Relaxed point defects in BN (F-43m)

Each is one defect in a periodic cell, named by the atoms that it adds and removes. Nearby atoms may have rearranged, and its site needn't be the most stable one. Unless it was free, the lattice is the bulk crystal's, which may come from another functional.

V in place of one B atom (B63N64V, charge +2), loosely relaxed in r2SCAN:
128
Lattice="-7.2195 0 7.2195 0 7.2195 7.2195 -7.2195 7.2195 0" pbc="T T T"
B -1.86 1.859 0.019
B -3.609 3.609 0.01
B -5.36 5.36 0.018
V -7.221 7.217 0.022
B -3.621 1.812 1.812
B -5.408 3.599 1.813
B -1.813 3.618 1.813
B -3.6 5.406 1.812
B -1.863 0.015 1.86
B -0.015 1.861 1.861
B -7.205 5.355 1.86
B -5.357 7.203 1.861
N -2.71 2.707 2.706
N -4.511 4.51 2.706
N -6.316 6.314 2.705
N -8.124 8.122 2.706
B -3.611 0.008 3.61
B -5.407 1.812 3.599
B -1.813 1.812 3.619
B -7.211 3.608 3.611
B -3.611 3.609 3.61
B -0.01 3.611 3.611
B -9.026 5.412 3.622
B -5.408 5.405 3.619
B -1.814 5.406 3.599
B -7.219 7.219 3.622
B -3.608 7.209 3.611
B -5.413 9.025 3.621
N -4.511 2.709 4.509
N -6.315 4.511 4.511
N -2.709 4.509 4.508
N -8.122 6.317 4.509
N -4.514 6.313 4.509
N -9.927 8.124 4.51
N -6.318 8.121 4.51
N -8.124 9.925 4.51
B -5.363 0.019 5.361
B -3.6 1.812 5.407
B -7.201 1.855 5.36
B -9.025 3.619 5.414
B -5.407 3.618 5.408
B -1.812 3.598 5.406
B -10.82 5.413 5.415
B -7.218 5.417 5.417
B -3.621 5.407 5.405
B -0.021 5.363 5.36
B -9.022 7.221 5.416
B -5.418 7.217 5.417
B -1.857 7.199 5.361
B -7.222 9.021 5.418
B -3.621 9.023 5.414
B -5.414 10.818 5.413
N -6.314 2.708 6.312
N -8.122 4.511 6.315
N -4.512 4.512 6.311
N -9.927 6.317 6.314
N -6.317 6.316 6.315
N -2.713 6.312 6.312
N -11.728 8.125 6.311
N -8.123 8.121 6.315
N -4.513 8.121 6.316
N -9.927 9.926 6.312
N -6.317 9.927 6.315
N -8.126 11.727 6.312
B -5.359 1.859 7.202
B -7.219 3.622 7.218
B -3.611 3.609 7.211
B -9.023 5.417 7.22
B -5.418 5.415 7.217
B -1.86 5.359 7.201
B -10.817 7.219 7.218
B -7.22 7.218 7.219
B -3.623 7.218 7.218
B -9.023 9.021 7.218
B -5.418 9.021 7.221
B -7.221 10.815 7.219
N -8.124 2.708 8.123
N -9.926 4.511 8.123
N -6.318 4.51 8.12
N -11.729 6.314 8.123
N -8.123 6.315 8.12
N -4.513 6.315 8.118
N -9.928 8.121 8.119
N -6.317 8.12 8.12
N -2.711 8.124 8.123
N -11.714 9.943 8.122
N -8.123 9.927 8.12
N -4.513 9.927 8.122
N -9.945 11.714 8.12
N -6.315 11.728 8.122
N -13.42 8.235 8.226
N -8.239 13.421 8.226
B -5.413 3.621 9.026
B -7.222 5.417 9.022
B -3.623 5.412 9.026
B -9.023 7.217 9.021
B -5.417 7.22 9.021
B -10.817 9.025 9.027
B -7.219 9.02 9.021
B -9.028 10.816 9.026
N -8.126 4.511 9.924
N -9.927 6.313 9.924
N -6.317 6.316 9.924
N -11.714 8.12 9.943
N -8.122 8.12 9.925
N -4.513 8.124 9.924
N -13.537 9.943 9.943
N -9.927 9.925 9.926
N -6.315 9.925 9.924
N -11.734 11.732 9.925
N -8.123 11.713 9.942
N -9.945 13.535 9.942
B -5.415 5.413 10.819
B -7.22 7.218 10.816
B -9.025 9.024 10.818
B -10.83 10.829 10.831
N -8.127 6.312 11.724
N -9.94 8.121 11.716
N -6.313 8.125 11.724
N -11.732 9.925 11.732
N -8.122 9.939 11.716
N -13.539 11.718 11.717
N -9.927 11.731 11.732
N -11.718 13.536 11.716
N -8.219 8.215 13.428
N -13.442 13.442 13.429
N -9.94 9.939 13.535
N -11.72 11.717 13.536

V in place of one B atom (B63N64V, charge -2, atomic moments summing to 3 μB), loosely relaxed in r2SCAN:
128
Lattice="-7.2195 0 7.2195 0 7.2195 7.2195 -7.2195 7.2195 0" pbc="T T T"
N -2.707 2.705 2.705
N -4.514 4.512 2.705
N -6.321 6.32 2.705
N -8.119 8.117 2.706
B -3.61 3.609 3.608
B -5.422 5.419 3.605
B -7.22 7.218 3.604
B -9.018 9.018 3.604
N -4.512 2.706 4.511
N -6.317 4.514 4.51
N -2.708 4.512 4.511
N -8.124 6.316 4.512
N -4.515 6.314 4.508
N -9.924 8.122 4.508
N -6.316 8.121 4.512
N -8.123 9.924 4.51
B -5.421 3.608 5.418
B -7.221 5.413 5.412
B -3.612 5.419 5.419
B -9.027 7.219 5.412
B -5.413 7.219 5.412
B -10.828 9.018 5.419
B -7.219 9.024 5.412
B -9.02 10.829 5.418
N -6.321 2.717 6.316
N -8.123 4.513 6.314
N -4.514 4.511 6.311
N -9.925 6.314 6.314
N -6.317 6.316 6.315
N -2.719 6.318 6.315
N -11.721 8.119 6.315
N -8.122 8.121 6.316
N -4.515 8.122 6.314
N -9.926 9.925 6.312
N -6.317 9.924 6.314
N -8.12 11.72 6.315
B -7.22 3.607 7.221
B -9.026 5.412 7.219
B -5.411 5.411 7.219
B -10.832 7.219 7.22
B -7.22 7.218 7.219
B -3.609 7.218 7.22
B -12.612 9.046 7.243
B -9.029 9.026 7.22
B -5.413 9.026 7.218
B -10.829 10.829 7.222
B -7.22 10.831 7.221
B -9.048 12.611 7.243
N -8.12 2.716 8.12
N -9.925 4.511 8.122
N -6.315 4.514 8.122
N -11.72 6.318 8.121
N -8.122 6.317 8.12
N -4.516 6.314 8.123
N -9.925 8.123 8.123
N -6.318 8.121 8.119
N -2.72 8.119 8.121
N -8.124 9.923 8.122
N -4.515 9.925 8.122
N -11.7 9.958 8.12
N -9.958 11.699 8.12
N -6.32 11.721 8.121
N -13.357 8.301 8.281
N -8.304 13.355 8.281
B -9.019 3.609 9.023
B -10.827 5.418 9.023
B -7.219 5.411 9.028
B -12.614 7.25 9.038
B -9.027 7.219 9.029
B -5.413 7.219 9.029
B -14.407 9.044 9.039
B -10.828 9.031 9.03
B -7.221 9.025 9.028
B -3.612 9.019 9.023
B -12.627 10.83 9.03
B -9.032 10.826 9.03
B -5.421 10.827 9.024
B -10.831 12.626 9.03
B -7.252 12.613 9.039
B -9.046 14.407 9.038
N -8.123 4.513 9.926
N -9.926 6.315 9.926
N -6.316 6.315 9.924
N -8.123 8.122 9.924
N -4.514 8.122 9.926
N -9.928 9.926 9.925
N -6.318 9.924 9.926
N -11.732 11.731 9.925
N -11.705 8.122 9.956
N -13.536 9.953 9.955
N -8.124 11.703 9.955
N -9.955 13.534 9.955
B -9.02 5.418 10.832
B -10.83 7.226 10.83
B -7.22 7.218 10.835
B -12.629 9.028 10.832
B -9.031 9.029 10.824
B -5.42 9.019 10.832
B -14.432 10.828 10.829
B -10.83 10.828 10.829
B -7.228 10.829 10.83
B -12.629 12.627 10.825
B -9.03 12.628 10.832
B -10.829 14.431 10.83
N -8.119 6.318 11.731
N -9.955 8.124 11.701
N -6.321 8.118 11.73
N -11.732 9.926 11.729
N -8.125 9.954 11.7
N -13.535 11.702 11.701
N -9.927 11.731 11.729
N -11.704 13.532 11.7
B -9.051 7.251 12.621
B -10.834 9.031 12.631
B -7.254 9.049 12.621
B -12.627 10.825 12.631
B -9.033 10.832 12.631
B -14.405 12.607 12.621
B -10.826 12.626 12.631
B -12.608 14.405 12.621
N -8.315 8.312 13.372
N -13.345 13.344 13.372
N -9.96 9.959 13.536
N -11.698 11.698 13.537
V -7.22 7.219 14.42
B -9.05 9.047 14.418
B -10.829 10.828 14.432
B -12.61 12.61 14.418

V in place of one B atom (B63N64V, charge -4, atomic moments summing to 2.1 μB), loosely relaxed in r2SCAN:
128
Lattice="-7.2195 0 7.2195 0 7.2195 7.2195 -7.2195 7.2195 0" pbc="T T T"
N -2.707 2.704 2.704
N -4.513 4.512 2.704
N -6.318 6.319 2.716
N -8.12 8.117 2.711
B -3.61 3.61 3.607
B -5.42 5.418 3.609
B -7.22 7.22 3.609
B -9.018 9.015 3.608
N -4.512 2.705 4.51
N -6.316 4.512 4.511
N -2.708 4.51 4.51
N -8.125 6.314 4.512
N -4.514 6.315 4.51
N -9.927 8.121 4.51
N -6.316 8.123 4.512
N -8.123 9.923 4.51
B -5.418 3.61 5.423
B -7.221 5.41 5.411
B -3.611 5.418 5.422
B -9.027 7.219 5.412
B -5.412 7.221 5.411
B -10.83 9.017 5.422
B -7.219 9.023 5.411
B -9.019 10.828 5.422
N -6.319 2.72 6.315
N -8.124 4.514 6.313
N -4.512 4.511 6.313
N -9.926 6.314 6.313
N -6.317 6.316 6.315
N -2.722 6.317 6.315
N -11.723 8.12 6.315
N -8.122 8.121 6.316
N -4.515 8.122 6.314
N -9.927 9.925 6.314
N -6.315 9.923 6.313
N -8.121 11.714 6.316
B -7.222 3.61 7.221
B -9.027 5.41 7.218
B -5.409 5.407 7.221
B -10.832 7.219 7.22
B -7.22 7.22 7.22
B -3.609 7.22 7.22
V -0.011 7.219 7.215
B -12.617 9.044 7.246
B -9.029 9.026 7.221
B -5.413 9.023 7.218
B -10.83 10.829 7.224
B -7.218 10.829 7.22
B -9.036 12.619 7.241
N -8.121 2.719 8.118
N -9.926 4.511 8.12
N -6.315 4.514 8.122
N -11.718 6.318 8.119
N -8.122 6.316 8.119
N -4.514 6.314 8.122
N -9.926 8.122 8.121
N -6.318 8.12 8.119
N -2.716 8.119 8.118
N -8.124 9.923 8.122
N -4.513 9.924 8.12
N -11.699 9.955 8.123
N -9.957 11.702 8.119
N -6.318 11.716 8.119
N -13.357 8.309 8.292
N -8.297 13.353 8.29
B -9.018 3.612 9.022
B -10.828 5.418 9.021
B -7.22 5.408 9.029
B -12.627 7.243 9.028
B -9.028 7.221 9.029
B -5.41 7.219 9.029
B -14.416 9.039 9.035
B -10.827 9.029 9.032
B -7.221 9.025 9.029
B -3.612 9.014 9.021
B -12.626 10.831 9.031
B -9.032 10.829 9.031
B -5.421 10.826 9.022
B -10.833 12.623 9.029
B -7.24 12.621 9.033
B -9.036 14.411 9.036
N -8.123 4.512 9.924
N -9.927 6.316 9.923
N -6.315 6.314 9.923
N -8.124 8.123 9.924
N -4.513 8.12 9.925
N -9.927 9.927 9.926
N -6.317 9.923 9.925
N -11.732 11.73 9.926
N -11.706 8.121 9.953
N -13.534 9.954 9.957
N -8.122 11.703 9.954
N -9.955 13.532 9.955
B -9.021 5.417 10.829
B -10.831 7.227 10.83
B -7.221 7.219 10.831
B -12.628 9.027 10.831
B -9.031 9.027 10.827
B -5.418 9.016 10.83
B -14.432 10.829 10.831
B -10.831 10.83 10.832
B -7.227 10.831 10.829
B -12.631 12.624 10.828
B -9.028 12.625 10.831
B -10.829 14.43 10.831
N -8.122 6.318 11.717
N -9.956 8.121 11.701
N -6.319 8.119 11.725
N -11.732 9.927 11.73
N -8.125 9.957 11.697
N -13.538 11.703 11.702
N -9.928 11.73 11.729
N -11.704 13.531 11.701
B -9.036 7.245 12.628
B -10.833 9.028 12.631
B -7.249 9.049 12.619
B -12.628 10.828 12.631
B -9.032 10.832 12.63
B -14.418 12.619 12.627
B -10.828 12.622 12.633
B -12.613 14.408 12.621
N -8.308 8.317 13.357
N -13.357 13.352 13.365
N -9.961 9.959 13.534
N -11.702 11.7 13.538
B -9.036 9.039 14.415
B -10.831 10.83 14.429
B -12.628 12.626 14.419

V in place of one B atom (B63N64V, charge -3, atomic moments summing to 3.4 μB), loosely relaxed in r2SCAN:
128
Lattice="-7.2195 0 7.2195 0 7.2195 7.2195 -7.2195 7.2195 0" pbc="T T T"
V -7.22 7.219 0.007
N -2.707 2.705 2.704
N -4.514 4.512 2.704
N -6.319 6.318 2.717
N -8.12 8.119 2.717
B -3.611 3.609 3.609
B -5.422 5.42 3.608
B -7.22 7.218 3.607
B -9.018 9.016 3.609
N -4.513 2.706 4.511
N -6.317 4.511 4.51
N -2.707 4.511 4.51
N -8.124 6.314 4.513
N -4.513 6.315 4.51
N -9.927 8.121 4.51
N -6.315 8.123 4.512
N -8.123 9.926 4.51
B -5.42 3.608 5.423
B -7.22 5.411 5.411
B -3.609 5.419 5.422
B -9.028 7.218 5.411
B -5.412 7.219 5.411
B -10.83 9.018 5.423
B -7.22 9.026 5.411
B -9.019 10.829 5.422
N -6.319 2.717 6.316
N -8.123 4.515 6.313
N -4.512 4.511 6.313
N -9.925 6.315 6.313
N -6.317 6.316 6.316
N -2.719 6.316 6.316
N -11.721 8.12 6.316
N -8.122 8.12 6.316
N -4.516 8.122 6.314
N -9.927 9.926 6.314
N -6.316 9.923 6.313
N -8.121 11.719 6.316
B -7.219 3.606 7.219
B -9.028 5.411 7.218
B -5.411 5.409 7.22
B -10.833 7.219 7.219
B -7.22 7.218 7.22
B -3.607 7.218 7.219
B -12.62 9.038 7.247
B -9.03 9.028 7.22
B -5.412 9.027 7.218
B -10.83 10.828 7.227
B -7.22 10.831 7.219
B -9.039 12.619 7.247
N -8.12 2.719 8.117
N -9.927 4.511 8.121
N -6.316 4.514 8.122
N -11.72 6.319 8.117
N -8.122 6.316 8.12
N -4.515 6.314 8.121
N -9.925 8.123 8.122
N -6.318 8.12 8.119
N -2.72 8.118 8.117
N -8.125 9.923 8.122
N -4.513 9.926 8.121
N -11.702 9.956 8.122
N -9.957 11.701 8.122
N -6.32 11.718 8.117
N -13.353 8.306 8.304
N -8.307 13.351 8.305
B -9.018 3.608 9.02
B -10.83 5.421 9.02
B -7.218 5.41 9.029
B -12.626 7.244 9.034
B -9.028 7.22 9.028
B -5.411 7.217 9.028
B -14.414 9.032 9.035
B -10.828 9.029 9.032
B -7.221 9.027 9.028
B -3.61 9.017 9.02
B -12.629 10.83 9.032
B -9.031 10.827 9.032
B -5.422 10.828 9.02
B -10.831 12.627 9.032
B -7.245 12.624 9.035
B -9.034 14.413 9.034
N -8.123 4.512 9.924
N -9.927 6.316 9.924
N -6.315 6.314 9.923
N -8.124 8.123 9.923
N -4.513 8.121 9.924
N -9.928 9.927 9.926
N -6.317 9.925 9.924
N -11.732 11.73 9.925
N -11.702 8.121 9.956
N -13.537 9.956 9.955
N -8.123 11.7 9.955
N -9.957 13.535 9.955
B -9.019 5.42 10.829
B -10.83 7.228 10.83
B -7.22 7.218 10.833
B -12.628 9.029 10.829
B -9.031 9.029 10.827
B -5.421 9.018 10.829
B -14.43 10.828 10.829
B -10.83 10.828 10.83
B -7.23 10.829 10.83
B -12.629 12.627 10.828
B -9.031 12.627 10.83
B -10.829 14.429 10.829
N -8.122 6.317 11.718
N -9.957 8.122 11.7
N -6.319 8.12 11.718
N -11.731 9.926 11.73
N -8.123 9.956 11.7
N -13.537 11.7 11.7
N -9.928 11.73 11.73
N -11.702 13.535 11.7
B -9.037 7.247 12.622
B -10.831 9.029 12.63
B -7.249 9.035 12.622
B -12.629 10.827 12.63
B -9.03 10.83 12.63
B -14.411 12.622 12.622
B -10.829 12.627 12.63
B -12.622 14.409 12.622
N -8.304 8.303 13.35
N -13.356 13.354 13.35
N -9.957 9.955 13.535
N -11.702 11.7 13.536
B -9.031 9.029 14.412
B -10.829 10.828 14.427
B -12.629 12.628 14.412

V in place of one B atom (B63N64V, charge -1, atomic moments summing to 2.5 μB), loosely relaxed in r2SCAN:
128
Lattice="-7.2195 0 7.2195 0 7.2195 7.2195 -7.2195 7.2195 0" pbc="T T T"
N -2.708 2.706 2.708
N -4.513 4.511 2.707
N -6.321 6.319 2.707
N -8.119 8.117 2.707
B -5.418 1.801 3.616
B -3.611 3.609 3.612
B -5.419 5.418 3.609
B -1.803 5.417 3.616
B -7.22 7.218 3.607
B -3.614 7.223 3.609
B -9.021 9.019 3.609
B -5.412 9.027 3.614
N -4.514 2.706 4.514
N -6.316 4.513 4.511
N -2.707 4.511 4.514
N -8.123 6.315 4.513
N -4.514 6.315 4.512
N -9.926 8.122 4.512
N -6.317 8.122 4.513
N -8.124 9.924 4.511
B -5.419 3.61 5.417
B -7.22 5.413 5.414
B -3.609 5.418 5.416
B -9.026 7.218 5.414
B -5.414 7.22 5.414
B -10.83 9.02 5.417
B -7.22 9.024 5.414
B -9.021 10.827 5.418
N -6.321 2.71 6.317
N -8.123 4.514 6.315
N -4.513 4.513 6.314
N -9.925 6.315 6.315
N -6.318 6.317 6.317
N -2.709 6.321 6.318
N -11.731 8.116 6.317
N -8.122 8.12 6.317
N -4.515 8.122 6.316
N -9.927 9.924 6.315
N -6.316 9.924 6.315
N -8.118 11.727 6.317
B -7.222 3.608 7.222
B -9.027 5.412 7.222
B -5.414 5.413 7.221
B -10.832 7.216 7.222
B -7.22 7.218 7.222
B -3.608 7.222 7.223
B -9.026 9.024 7.221
B -5.414 9.025 7.222
B -10.83 10.828 7.225
B -7.217 10.829 7.222
B -3.609 10.828 7.218
B -12.605 9.056 7.252
B -9.054 12.601 7.252
N -8.122 2.717 8.121
N -9.926 4.514 8.126
N -6.317 4.514 8.123
N -11.724 6.317 8.12
N -8.122 6.316 8.122
N -4.514 6.315 8.122
N -9.926 8.122 8.122
N -6.318 8.12 8.122
N -2.716 8.12 8.12
N -8.123 9.924 8.122
N -4.514 9.924 8.125
N -11.704 9.954 8.123
N -9.955 11.703 8.123
N -6.317 11.72 8.121
N -13.382 8.281 8.27
N -8.277 13.375 8.27
B -9.022 3.611 9.025
B -10.829 5.417 9.025
B -7.22 5.413 9.028
B -12.614 7.245 9.041
B -9.026 7.219 9.027
B -5.413 7.219 9.027
B -14.414 9.046 9.04
B -10.825 9.027 9.03
B -7.22 9.024 9.027
B -3.612 9.02 9.024
B -12.631 10.833 9.031
B -9.028 10.823 9.031
B -5.418 10.826 9.024
B -10.834 12.63 9.03
B -7.245 12.611 9.04
B -9.045 14.412 9.041
N -8.124 4.515 9.928
N -9.925 6.315 9.928
N -6.316 6.315 9.927
N -8.123 8.121 9.927
N -4.515 8.122 9.928
N -9.929 9.927 9.925
N -6.317 9.923 9.928
N -11.731 11.73 9.924
N -11.707 8.121 9.951
N -13.538 9.951 9.951
N -8.122 11.705 9.952
N -9.951 13.535 9.95
B -7.22 7.218 10.837
B -9.032 9.031 10.822
B -14.434 10.825 10.827
B -10.83 10.829 10.831
B -7.226 10.832 10.828
B -12.628 12.625 10.823
B -9.028 12.629 10.834
B -10.826 14.433 10.828
N -8.12 6.319 11.736
N -9.959 8.127 11.698
N -6.32 8.118 11.736
N -11.733 9.925 11.729
N -8.128 9.959 11.698
N -13.533 11.698 11.698
N -9.927 11.731 11.729
N -11.7 13.529 11.698
B -9.065 7.257 12.601
B -10.837 9.033 12.632
B -7.258 9.065 12.602
B -12.625 10.822 12.632
B -9.034 10.836 12.632
B -14.402 12.592 12.602
B -10.823 12.623 12.632
B -12.595 14.399 12.601
N -8.313 8.318 13.364
N -13.347 13.34 13.365
N -9.962 9.96 13.537
N -11.697 11.696 13.538
V -7.22 7.218 14.375
B -9.052 9.054 14.422
B -12.608 12.603 14.422

V in place of one B atom (B63N64V, charge +1, atomic moments summing to 0.9 μB), loosely relaxed in r2SCAN:
128
Lattice="-7.2195 0 7.2195 0 7.2195 7.2195 -7.2195 7.2195 0" pbc="T T T"
V -7.219 7.215 0.025
B -1.812 3.619 1.809
B -3.606 5.41 1.807
N -2.707 2.705 2.703
N -4.511 4.508 2.703
N -6.321 6.314 2.7
N -8.117 8.118 2.7
B -1.81 1.803 3.61
B -3.609 3.606 3.607
B -0.002 3.608 3.609
B -5.409 5.41 3.61
B -1.809 5.411 3.605
B -7.219 7.216 3.614
B -3.609 7.215 3.608
B -5.413 9.026 3.618
N -4.511 2.705 4.507
N -6.314 4.512 4.504
N -2.708 4.508 4.507
N -8.121 6.313 4.507
N -4.512 6.314 4.507
N -9.926 8.118 4.507
N -6.317 8.119 4.507
N -8.124 9.92 4.504
B -3.605 1.803 5.406
B -9.026 3.617 5.411
B -5.407 3.618 5.404
B -1.811 3.595 5.404
B -10.819 5.407 5.412
B -7.217 5.413 5.413
B -3.613 5.41 5.406
B -9.023 7.216 5.413
B -5.415 7.216 5.413
B -7.221 9.019 5.412
B -3.618 9.026 5.412
B -5.412 10.814 5.411
B -7.216 12.583 5.369
N -6.312 2.716 6.308
N -8.122 4.512 6.312
N -4.51 4.512 6.31
N -9.926 6.313 6.313
N -6.316 6.314 6.312
N -2.708 6.313 6.315
N -11.73 8.119 6.314
N -8.122 8.117 6.312
N -4.511 8.119 6.312
N -9.928 9.92 6.309
N -6.316 9.92 6.312
N -8.125 11.716 6.308
B -5.366 1.855 7.216
B -7.218 3.618 7.216
B -3.609 3.606 7.213
B -9.023 5.414 7.219
B -5.415 5.413 7.215
B -10.821 7.217 7.217
B -7.219 7.216 7.217
B -3.617 7.215 7.217
B -9.023 9.019 7.214
B -5.415 9.018 7.219
B -7.22 10.814 7.216
B -3.61 10.826 7.219
B -9.071 12.577 7.216
B -5.37 12.58 7.211
N -8.125 2.716 8.121
N -9.929 4.512 8.119
N -6.316 4.512 8.118
N -11.732 6.313 8.114
N -8.122 6.315 8.117
N -4.512 6.313 8.117
N -9.926 8.12 8.117
N -6.316 8.117 8.118
N -2.707 8.119 8.114
N -11.709 9.948 8.118
N -8.122 9.92 8.118
N -4.509 9.92 8.119
N -9.948 11.704 8.119
N -6.313 11.716 8.12
N -13.409 8.272 8.237
N -8.249 13.379 8.238
B -5.411 3.62 9.025
B -7.221 5.413 9.021
B -3.62 5.406 9.023
B -9.023 7.215 9.021
B -5.415 7.216 9.021
B -10.818 9.026 9.023
B -7.217 9.018 9.021
B -3.613 9.022 9.027
B -9.027 10.812 9.025
B -5.407 10.814 9.028
B -7.216 1.858 9.068
B -12.593 7.22 9.06
B -7.221 12.574 9.068
B -9.065 14.431 9.06
N -8.123 4.512 9.925
N -9.926 6.313 9.922
N -6.317 6.313 9.922
N -11.715 8.121 9.939
N -8.122 8.119 9.922
N -4.512 8.118 9.922
N -13.536 9.948 9.944
N -9.926 9.922 9.924
N -6.314 9.92 9.925
N -11.731 11.729 9.924
N -8.121 11.704 9.944
N -9.943 13.53 9.939
B -5.413 5.407 10.818
B -7.219 7.216 10.82
B -3.61 7.216 10.827
B -9.025 9.025 10.819
B -5.409 9.021 10.824
B -10.829 10.825 10.828
B -7.216 10.824 10.828
B -9.025 12.625 10.837
N -8.118 6.313 11.727
N -9.941 8.12 11.713
N -6.319 8.118 11.728
N -11.731 9.923 11.728
N -8.121 9.944 11.709
N -13.536 11.708 11.709
N -9.926 11.729 11.728
N -11.716 13.53 11.713
B -9.059 7.22 12.596
B -7.222 9.069 12.588
B -12.598 14.431 12.596
N -8.235 8.255 13.417
N -13.423 13.397 13.418
N -9.945 9.945 13.534
N -11.712 11.707 13.533
B -9.068 9.072 14.431
